Relaxed structures: Pm-3m PrMg(110) on R-3m SrUO4(11-20)

2 cells of PrMg(110) on 1 of SrUO4(11-20), with [1-1-1] along [1-10-1]; the film is strained by −0.1% and −3.1% in the plane and +1.3% along its normal. The learned potential PET-MAD placed the film on the substrate, for up to three pairs of terminations. DFT then relaxed up to 6 Å on each side of the interface, with the rest of the substrate held and the rest of the film rigid, and the same atoms of each slab alone.

The interface (10 Mg, 40 O, 10 Pr, 10 Sr and 10 U atoms), relaxed in r2SCAN+rVV10:
80
Lattice="6.5825 0 0 -2.3162 6.3541 0 0 0 46.08" pbc="T T F"
O 5.156 0.599 7.12
O 3.001 2.038 7.118
Sr -1.148 3.164 7.107
O 1.317 4.263 7.144
O -0.845 5.714 7.126
U 0.997 6.339 7.352
O 0.273 2.541 9.02
O 4.006 3.794 9.008
U 2.141 3.166 9.091
Sr -2.304 6.346 9.078
O 2.384 0.862 9.217
O 1.905 5.478 9.221
O 5.141 0.683 11.107
O 3.02 2.325 11.066
Sr -1.155 3.175 11.071
O 1.252 4.026 11.076
O -0.872 5.668 11.107
U 0.979 6.349 11.127
Sr 0 0 13.041
O 2.446 0.892 13.041
O 0.279 2.501 13.041
U 2.133 3.177 13.041
O 3.987 3.853 13.041
O 1.82 5.462 13.041
U 3.291 0 14.993
O 5.146 0.676 14.993
O 2.978 2.285 14.993
Sr -1.158 3.177 14.993
O 1.288 4.069 14.993
O -0.879 5.678 14.993
Sr 0 0 16.945
O 2.446 0.892 16.945
O 0.279 2.501 16.945
U 2.133 3.177 16.945
O 3.987 3.853 16.945
O 1.82 5.462 16.945
U 3.291 0 18.898
O 5.146 0.676 18.898
O 2.978 2.285 18.898
Sr -1.158 3.177 18.898
O 1.288 4.069 18.898
O -0.879 5.678 18.898
U 2.111 3.194 20.749
O 0.228 2.486 20.821
O 1.752 5.447 20.937
Sr 4.266 6.331 20.904
O 4.003 3.811 20.975
O 2.528 1.139 21.323
Sr -1.034 3.115 22.804
O 5.18 0.719 22.888
O -0.87 5.504 22.923
U 1.037 6.207 22.863
O 1.502 3.758 22.968
O 2.473 1.174 24.564
Sr 0.105 0.132 24.729
U 1.979 3.25 24.965
O 2.067 5.406 25.102
O -0.038 2.675 25.204
O 3.432 2.792 26.579
Pr 3.28 0.334 26.749
O -1.058 5.632 26.738
Pr -0.979 3.409 27.259
Mg 0.212 0.124 28.204
Mg 2.315 3.402 28.176
Mg 4.066 2.08 30.449
Mg -0.395 5.203 30.505
Pr 0.821 2.01 30.799
Pr 2.885 5.249 30.795
Pr 3.069 0.411 33.529
Mg 6.361 0.411 33.529
Mg 1.911 3.588 33.529
Pr 5.203 3.588 33.529
Pr 0.851 1.996 36.365
Mg 4.144 1.997 36.385
Mg -0.305 5.174 36.385
Pr 2.984 5.173 36.365
Pr 3.082 0.402 39.144
Mg 6.375 0.404 39.116
Mg 1.925 3.581 39.116
Pr 5.215 3.579 39.144

The slab of R-3m SrUO4(11-20) alone (40 O, 10 Sr and 10 U atoms), relaxed in r2SCAN+rVV10:
60
Lattice="6.5825 0 0 -2.3162 6.3541 0 0 0 32" pbc="T T F"
O 3.001 2.038 6.849
Sr -1.148 3.164 6.838
O 5.156 0.599 6.851
O 1.317 4.263 6.875
O -0.845 5.714 6.857
U 0.997 6.339 7.082
O 4.006 3.794 8.739
O 0.273 2.541 8.751
U 2.141 3.166 8.822
Sr -2.304 6.346 8.808
O 2.384 0.862 8.948
O 1.905 5.478 8.952
O 5.141 0.683 10.838
O 3.02 2.325 10.797
Sr -1.155 3.175 10.802
O 1.252 4.026 10.806
O -0.872 5.668 10.838
U 0.979 6.349 10.857
Sr 0 0 12.771
O 2.446 0.892 12.771
O 0.279 2.501 12.771
U 2.133 3.177 12.771
O 3.987 3.853 12.771
O 1.82 5.462 12.771
U 3.291 0 14.724
O 5.146 0.676 14.724
O 2.978 2.285 14.724
Sr -1.158 3.177 14.724
O 1.288 4.069 14.724
O -0.879 5.678 14.724
Sr 0 0 16.676
O 2.446 0.892 16.676
O 0.279 2.501 16.676
U 2.133 3.177 16.676
O 3.987 3.853 16.676
O 1.82 5.462 16.676
U 3.291 0 18.628
O 5.146 0.676 18.628
O 2.978 2.285 18.628
Sr -1.158 3.177 18.628
O 1.288 4.069 18.628
O -0.879 5.678 18.628
U 2.128 3.185 20.533
Sr 6.577 0.009 20.598
O 2.429 0.879 20.593
O 0.272 2.495 20.559
O 3.984 3.876 20.554
O 1.829 5.489 20.586
O 1.215 4.058 22.448
O 3.022 2.33 22.452
U 3.281 0.017 22.613
O 5.154 0.671 22.617
Sr 5.408 3.198 22.573
O -0.91 5.727 22.632
U 2.111 3.199 24.279
Sr 6.566 0.031 24.526
O 2.415 1.096 24.487
O 0.28 2.594 24.535
O 3.935 3.825 24.527
O 1.797 5.337 24.459

The strained slab of Pm-3m PrMg(110) alone (10 Mg and 10 Pr atoms), relaxed in r2SCAN+rVV10:
20
Lattice="6.5825 0 0 -2.3162 6.3541 0 0 0 25.6" pbc="T T F"
Pr -0.559 3.011 7.273
Mg 2.738 3.193 7.286
Mg -1.812 6.146 7.263
Pr 1.482 6.33 7.302
Pr 1.573 1.518 10.01
Mg 4.851 1.58 9.992
Mg 0.376 4.686 9.959
Pr 3.669 4.742 10.064
Pr -0.605 3.083 12.768
Mg 2.686 3.083 12.768
Mg -1.763 6.261 12.768
Pr 1.528 6.261 12.768
Pr 1.625 1.491 15.604
Mg 4.919 1.492 15.623
Mg 0.47 4.669 15.623
Pr 3.758 4.668 15.604
Pr -0.593 3.074 18.383
Mg 2.7 3.076 18.354
Mg -1.749 6.253 18.354
Pr 1.54 6.252 18.383
